Relaxed point defects in Ag2CuGeSe4 (I-42m)

Each is one defect in a periodic cell, named by the atoms that it adds and removes. Nearby atoms may have rearranged, and its site needn't be the most stable one. Unless it was free, the lattice is the bulk crystal's, which may come from another functional.

One Ag vacancy (Ag11Cu6Ge6Se24), relaxed in r2SCAN+rVV10:
47
Lattice="8.2566 2.7522 6.2083 -2.7522 -8.2566 6.2083 13.7609 2.7522 -6.2083" pbc="T T T"
Se 12.341 1.435 -4.81
Ag 16.387 2.814 -3.193
Ag 13.753 0.06 -3.112
Se 12.386 -1.358 -1.399
Se 9.673 1.353 -1.38
Se 15.149 1.391 -1.369
Se 17.836 4.116 -1.411
Ge 13.709 -2.771 0.029
Ge 8.278 -2.737 0.01
Cu 5.509 -0.012 0.027
Ge 13.718 2.787 -0.022
Ge 19.266 2.771 -0.017
Cu 11.023 -5.429 0.074
Cu 10.97 -0.068 0.053
Se 6.843 -4.144 1.335
Se 4.109 -1.368 1.411
Se 15.115 -1.365 1.384
Se 6.931 1.33 1.406
Se 12.379 1.357 1.38
Se 17.905 1.364 1.38
Se 12.218 -3.925 1.475
Se 9.763 -1.57 1.454
Ag 2.715 -5.523 3.104
Ag 5.527 -2.76 3.115
Ag 8.424 -0.042 3.064
Ag 10.994 2.727 3.113
Ag 16.508 2.743 3.107
Ag 8.254 -5.376 3.177
Ag 13.677 -0.079 3.172
Se 9.812 -3.991 4.724
Se 12.18 -1.5 4.738
Se 4.123 -4.146 4.826
Se 17.879 -1.4 4.804
Se 6.919 -1.347 4.801
Se 15.109 1.359 4.82
Se 1.361 -6.9 4.859
Se 9.61 1.414 4.888
Cu 8.321 -2.777 6.125
Cu 13.681 -2.715 6.13
Ge 5.523 -5.528 6.205
Cu 2.751 -2.76 6.214
Ge 11.027 -0.025 6.2
Se 6.93 -4.125 7.547
Se 12.385 -4.125 7.591
Se 9.601 -1.367 7.596
Ag 2.731 -5.534 9.288
Ag 5.538 -2.786 9.305
